Relaxed structures: P6/mmm ThIr5(10-10) on I-42d MgGeP2(101)

3 cells of ThIr5(10-10) on 2 of MgGeP2(101), with [1-213] along [1-1-1]; the film is strained by +3.7% and −2.8% in the plane and −0.3% along its normal. The learned potential PET-MAD placed the film on the substrate, for up to three pairs of terminations. DFT then relaxed up to 6 Å on each side of the interface, with the rest of the substrate held and the rest of the film rigid, and the same atoms of each slab alone.

The interface (16 Ge, 45 Ir, 16 Mg, 32 P and 9 Th atoms), relaxed in r2SCAN+rVV10:
118
Lattice="2.8729 6.0232 0 -8.6186 6.0232 0 0 0 46.08" pbc="T T F"
P -2.072 8.141 6.994
Mg -5.135 4.642 7.719
P 1.482 6.623 8.027
P -3.876 7.108 7.951
Mg 0.595 4.222 8.16
Ge -5.673 8.78 8.312
Ge -0.258 8.097 8.64
P -1.815 4.095 9.078
P -4.325 10.55 9.183
Ge 0.092 0.318 9.83
Ge -2.867 6.066 9.905
P -7.049 8.139 10.253
P -1.484 7.764 10.536
Mg -2.919 9.781 11.146
Mg -0.052 3.875 11.168
P 1.68 5.722 11.73
P -4.183 5.6 11.771
Mg -5.746 7.522 12.425
Mg 0 7.522 12.425
P -1.436 3.429 13.209
P -4.309 9.453 13.209
Ge -2.873 5.195 13.688
Ge -5.746 11.218 13.688
P -7.356 7.043 14.319
P -1.61 7.043 14.319
Ge 0 2.869 14.95
Ge -2.873 8.892 14.95
P -4.309 4.634 15.429
P 1.436 4.634 15.429
Mg -5.746 6.565 16.213
Mg 0 6.565 16.213
P -1.263 2.391 16.844
P -4.136 8.414 16.844
Mg -2.873 4.239 17.475
Mg -5.746 10.262 17.475
P -7.182 6.17 18.259
P -1.436 6.17 18.259
Ge 0 1.912 18.738
Ge -2.873 7.936 18.738
P -4.483 3.761 19.369
P 1.263 3.761 19.369
Ge -5.746 5.609 20
Ge 0 5.609 20
P -1.436 1.352 20.479
P -4.309 7.375 20.479
Mg -2.875 3.302 21.225
Mg -5.747 9.296 21.347
P -1.318 5.168 21.838
P -6.884 5.076 21.973
Mg 0.082 0.848 22.435
Mg -2.851 7.069 22.507
P -1.421 8.951 23.278
P -7.244 8.842 23.471
Ge -0.195 4.548 23.772
Ge -5.495 4.844 23.887
P 1.353 6.283 24.308
P -4.088 6.555 24.594
Ge -2.603 2.444 24.756
Ge -5.995 9.12 25.496
Mg -0.011 2.027 25.563
Mg -2.161 5.329 25.676
P -6.695 5.528 26.006
Ir 2.443 5.458 26.212
P -2.231 8.301 26.534
Ir -5.17 7.122 26.614
P 0.25 4.802 26.806
Ir -3.043 3.131 27.02
Ir -5.449 4.461 27.569
Ir 1.207 2.848 27.727
Ir -0.768 6.648 27.768
Ir -1.2 1.449 27.939
Ir -5.04 9.548 27.987
Ir -3.23 5.493 28.156
Ir -7.552 6.128 28.354
Ir -1.025 4.045 28.622
Ir -2.959 8.054 28.678
Ir 0.123 2.024 30.049
Th 1.557 5.088 30.033
Th -5.333 7.094 30.099
Ir -3.731 10.236 30.074
Th -3.368 3.088 30.222
Ir -1.74 6.184 30.154
Ir -0.829 4.105 31.51
Ir -2.901 8.124 31.546
Ir -7.663 6.1 31.652
Ir -1.281 1.543 32.172
Ir -3.197 5.558 32.172
Ir -5.112 9.574 32.172
Ir 1.111 2.548 32.584
Ir -5.593 4.556 32.584
Ir -0.804 6.564 32.584
Ir -3.314 3.104 33.141
Ir 1.475 5.112 33.141
Ir -5.229 7.119 33.141
Th -0.916 4.106 34.609
Th -7.619 6.113 34.609
Th -2.831 8.121 34.609
Ir -4.081 5.193 34.653
Ir 0.707 7.201 34.653
Ir -5.997 9.209 34.653
Ir -3.291 3.117 36.1
Ir 1.497 5.125 36.1
Ir -5.206 7.132 36.1
Ir 1.097 2.537 36.679
Ir -5.606 4.545 36.679
Ir -0.818 6.552 36.679
Ir -1.288 1.545 37.163
Ir -3.204 5.561 37.163
Ir -5.119 9.576 37.163
Ir -0.934 4.111 37.752
Ir -7.637 6.118 37.752
Ir -2.849 8.126 37.752
Th -3.339 3.075 38.96
Th 1.449 5.083 38.96
Th -5.254 7.091 38.96
Ir 0.342 2.245 39.144
Ir -1.573 6.261 39.144
Ir -3.489 10.276 39.144

The slab of I-42d MgGeP2(101) alone (16 Ge, 16 Mg and 32 P atoms), relaxed in r2SCAN+rVV10:
64
Lattice="2.8729 6.0232 0 -8.6186 6.0232 0 0 0 33.6" pbc="T T F"
P -2.072 8.141 6.978
Mg -5.135 4.642 7.702
P -3.876 7.108 7.935
P 1.482 6.623 8.01
Mg 0.595 4.222 8.144
Ge -5.673 8.78 8.296
Ge -0.258 8.097 8.624
P -1.815 4.095 9.062
P -4.325 10.55 9.167
Ge 0.092 0.318 9.814
Ge -2.867 6.066 9.889
P -7.049 8.139 10.237
P -1.484 7.764 10.52
Mg -2.919 9.781 11.13
Mg -0.052 3.875 11.152
P 1.68 5.722 11.714
P -4.183 5.6 11.755
Mg -5.746 7.522 12.409
Mg 0 7.522 12.409
P -1.436 3.429 13.193
P -4.309 9.453 13.193
Ge -2.873 5.195 13.672
Ge -5.746 11.218 13.672
P -7.356 7.043 14.303
P -1.61 7.043 14.303
Ge 0 2.869 14.934
Ge -2.873 8.892 14.934
P -4.309 4.634 15.413
P 1.436 4.634 15.413
Mg -5.746 6.565 16.197
Mg 0 6.565 16.197
P -1.263 2.391 16.828
P -4.136 8.414 16.828
Mg -2.873 4.239 17.459
Mg -5.746 10.262 17.459
P -7.182 6.17 18.243
P -1.436 6.17 18.243
Ge 0 1.912 18.722
Ge -2.873 7.936 18.722
P -4.483 3.761 19.353
P 1.263 3.761 19.353
Ge -5.746 5.609 19.984
Ge 0 5.609 19.984
P -1.436 1.352 20.463
P -4.309 7.375 20.463
Mg -2.736 3.382 21.123
Mg -5.768 9.3 21.263
P -7.081 5.172 21.885
P -1.147 5.13 21.96
Mg -2.849 6.916 22.449
Mg -0.089 1.068 22.603
P -1.332 8.861 23.029
P -7.082 8.947 23.384
Ge -5.663 4.502 23.604
Ge 0.052 4.633 23.947
P -4.51 6.393 24.294
P 1.227 6.572 24.696
Ge -3.076 2.574 25.027
Ge -5.869 8.08 25.236
P -3.902 9.674 25.578
P -1.382 4.068 25.721
Mg -7.868 6.176 25.765
Mg -2.624 6.254 25.917
P -2.133 8.706 26.606

The strained slab of P6/mmm ThIr5(10-10) alone (45 Ir and 9 Th atoms), relaxed in r2SCAN+rVV10:
54
Lattice="2.8729 6.0232 0 -8.6186 6.0232 0 0 0 25.6" pbc="T T F"
Ir -2.792 2.506 6.912
Ir 1.996 4.514 6.912
Ir -4.707 6.521 6.912
Ir -0.438 3.561 7.343
Ir -7.142 5.569 7.343
Ir -2.354 7.577 7.343
Ir -0.71 1.004 7.493
Ir -2.625 5.019 7.493
Ir -4.54 9.035 7.493
Ir -5.016 4.081 7.556
Ir -0.228 6.089 7.556
Ir -6.932 8.097 7.556
Ir 0.124 2.251 9.63
Ir -1.792 6.267 9.63
Ir -3.707 10.282 9.63
Th -3.149 2.985 9.664
Th 1.639 4.993 9.664
Th -5.064 7.001 9.664
Ir -0.885 4.207 11.111
Ir -7.588 6.215 11.111
Ir -2.8 8.223 11.111
Ir -1.248 1.614 11.713
Ir -3.163 5.63 11.713
Ir -5.078 9.645 11.713
Ir 1.145 2.619 12.125
Ir -5.559 4.627 12.125
Ir -0.771 6.635 12.125
Ir -3.28 3.175 12.682
Ir 1.509 5.183 12.682
Ir -5.195 7.19 12.682
Th -0.882 4.177 14.15
Th -7.585 6.185 14.15
Th -2.797 8.192 14.15
Ir -4.047 5.264 14.194
Ir 0.741 7.272 14.194
Ir -5.963 9.28 14.194
Ir -3.257 3.188 15.641
Ir 1.531 5.196 15.641
Ir -5.173 7.204 15.641
Ir 1.131 2.608 16.22
Ir -5.572 4.616 16.22
Ir -0.784 6.624 16.22
Ir -1.255 1.616 16.704
Ir -3.17 5.632 16.704
Ir -5.085 9.647 16.704
Ir -0.9 4.182 17.293
Ir -7.603 6.19 17.293
Ir -2.815 8.197 17.293
Th -3.305 3.147 18.501
Th 1.483 5.154 18.501
Th -5.22 7.162 18.501
Ir 0.376 2.316 18.685
Ir -1.54 6.332 18.685
Ir -3.455 10.347 18.685

The interface (16 Ge, 45 Ir, 16 Mg, 32 P and 9 Th atoms), relaxed in r2SCAN+rVV10:
118
Lattice="2.8729 6.0232 0 -8.6186 6.0232 0 0 0 46.08" pbc="T T F"
P -2.072 8.141 6.862
Mg -5.135 4.642 7.586
P -3.876 7.108 7.818
P 1.482 6.623 7.894
Mg 0.595 4.222 8.027
Ge -5.673 8.78 8.179
Ge -0.258 8.097 8.508
P -1.815 4.095 8.945
P -4.325 10.55 9.05
Ge 0.092 0.318 9.697
Ge -2.867 6.066 9.772
P -7.049 8.139 10.12
P -1.484 7.764 10.403
Mg -0.052 3.875 11.036
Mg -2.919 9.781 11.014
P -4.183 5.6 11.639
P 1.68 5.722 11.598
Mg -5.746 7.522 12.293
Mg 0 7.522 12.293
P -1.436 3.429 13.076
P -4.309 9.453 13.076
Ge -2.873 5.195 13.555
Ge -5.746 11.218 13.555
P -7.356 7.043 14.186
P -1.61 7.043 14.186
Ge 0 2.869 14.818
Ge -2.873 8.892 14.818
P -4.309 4.634 15.297
P 1.436 4.634 15.297
Mg -5.746 6.565 16.08
Mg 0 6.565 16.08
P -1.263 2.391 16.711
P -4.136 8.414 16.711
Mg -2.873 4.239 17.343
Mg -5.746 10.262 17.343
P -7.182 6.17 18.126
P -1.436 6.17 18.126
Ge 0 1.912 18.605
Ge -2.873 7.936 18.605
P -4.483 3.761 19.236
P 1.263 3.761 19.236
Ge -5.746 5.609 19.868
Ge 0 5.609 19.868
P -1.436 1.352 20.347
P -4.309 7.375 20.347
Mg -2.808 3.335 21.116
Mg -5.733 9.305 21.166
P -1.104 5.089 21.83
P -7 5.167 21.808
Mg -0.037 1.032 22.347
Mg -2.86 6.883 22.373
P -1.438 8.827 23.089
P -6.988 8.802 23.319
Ge -5.627 4.625 23.63
Ge 0.121 4.549 23.817
P 1.318 6.528 24.408
P -4.273 6.369 24.465
Ge -2.936 2.373 24.923
Mg -7.807 6.736 25.13
Mg -2.117 4.972 25.217
Ge -5.654 8.389 25.275
P -4.073 10.196 25.535
P 0.07 3.678 26.595
P -1.738 7.618 26.588
Ir -7.089 7.956 27.306
Ir -2.903 9.545 27.388
Ir -0.924 5.611 27.515
Th -4.296 6.423 27.609
Th -6.038 10.988 27.664
Th -2.2 2.666 27.975
Ir 0.374 3.729 29.011
Ir -6.545 5.684 29.011
Ir -1.935 7.62 28.986
Ir -0.057 1.199 29.704
Ir -4.41 4.145 29.77
Ir -3.955 9.242 29.816
Ir -1.944 5.097 29.891
Ir 0.343 6.243 29.855
Ir -6.262 8.115 29.873
Ir -4.006 6.693 30.572
Ir -6.074 10.701 30.578
Ir -2.176 2.662 30.83
Ir -3.263 4.68 32.105
Th -6.481 5.718 32.107
Ir 1.734 6.669 32.068
Ir -5.097 8.675 32.098
Th 0.25 3.766 32.173
Th -1.742 7.771 32.157
Ir -2.112 2.682 33.657
Ir -4.027 6.698 33.657
Ir -5.942 10.713 33.657
Ir 0.164 1.231 34.213
Ir -1.751 5.246 34.213
Ir -3.666 9.262 34.213
Ir -4.143 4.241 34.625
Ir 0.645 6.249 34.625
Ir -6.058 8.256 34.625
Ir 0.28 3.65 35.183
Ir -6.424 5.658 35.183
Ir -1.635 7.666 35.183
Th -2.239 2.87 36.631
Th -4.154 6.885 36.631
Th -6.07 10.901 36.631
Ir -0.77 5.554 36.679
Ir -7.474 7.561 36.679
Ir -2.686 9.569 36.679
Ir -0.411 1.724 38.779
Ir -4.704 4.812 38.78
Ir -2.327 5.74 38.779
Ir 0.085 6.82 38.78
Ir -6.619 8.828 38.78
Ir -4.242 9.755 38.779
Ir -0.141 4.261 38.893
Ir -6.845 6.269 38.893
Ir -2.057 8.276 38.893
Ir -2.54 3.259 39.416
Ir 2.248 5.267 39.416
Ir -4.455 7.274 39.416

The strained slab of P6/mmm ThIr5(10-10) alone (45 Ir and 9 Th atoms), relaxed in r2SCAN+rVV10:
54
Lattice="2.8729 6.0232 0 -8.6186 6.0232 0 0 0 25.6" pbc="T T F"
Ir -0.789 5.785 6.8
Ir -7.49 7.793 6.8
Ir -2.708 9.801 6.8
Th -2.034 2.947 7.11
Th -3.952 6.964 7.109
Th -5.862 10.974 7.109
Ir 0.382 3.877 8.248
Ir -1.535 7.892 8.247
Ir -6.322 5.884 8.25
Ir -4.259 4.38 9.001
Ir 0.528 6.389 9.001
Ir -6.175 8.396 9.003
Ir 0.074 1.365 9.142
Ir -1.841 5.38 9.143
Ir -3.756 9.395 9.145
Ir -2.078 2.853 9.931
Ir -3.994 6.867 9.931
Ir -5.908 10.883 9.93
Th 0.309 3.906 11.441
Ir -3.122 4.821 11.362
Th -6.395 5.913 11.442
Ir 1.666 6.829 11.362
Th -1.606 7.921 11.44
Ir -5.038 8.837 11.363
Ir -2.056 2.852 12.924
Ir -3.971 6.867 12.924
Ir -5.886 10.882 12.924
Ir 0.22 1.4 13.48
Ir -1.695 5.415 13.48
Ir -3.61 9.431 13.48
Ir -4.087 4.41 13.892
Ir 0.701 6.418 13.892
Ir -6.002 8.426 13.892
Ir 0.336 3.82 14.45
Ir -6.368 5.827 14.45
Ir -1.579 7.835 14.45
Th -2.183 3.039 15.898
Ir -0.714 5.723 15.946
Th -4.098 7.055 15.898
Ir -7.418 7.731 15.946
Ir -2.63 9.738 15.946
Th -6.014 11.07 15.898
Ir -0.356 1.894 18.046
Ir -4.648 4.982 18.047
Ir -2.271 5.909 18.046
Ir 0.141 6.99 18.047
Ir -6.563 8.997 18.047
Ir -4.186 9.924 18.046
Ir -0.085 4.43 18.16
Ir -6.789 6.438 18.16
Ir -2.001 8.446 18.16
Ir -2.484 3.428 18.683
Ir 2.304 5.436 18.683
Ir -4.399 7.444 18.683
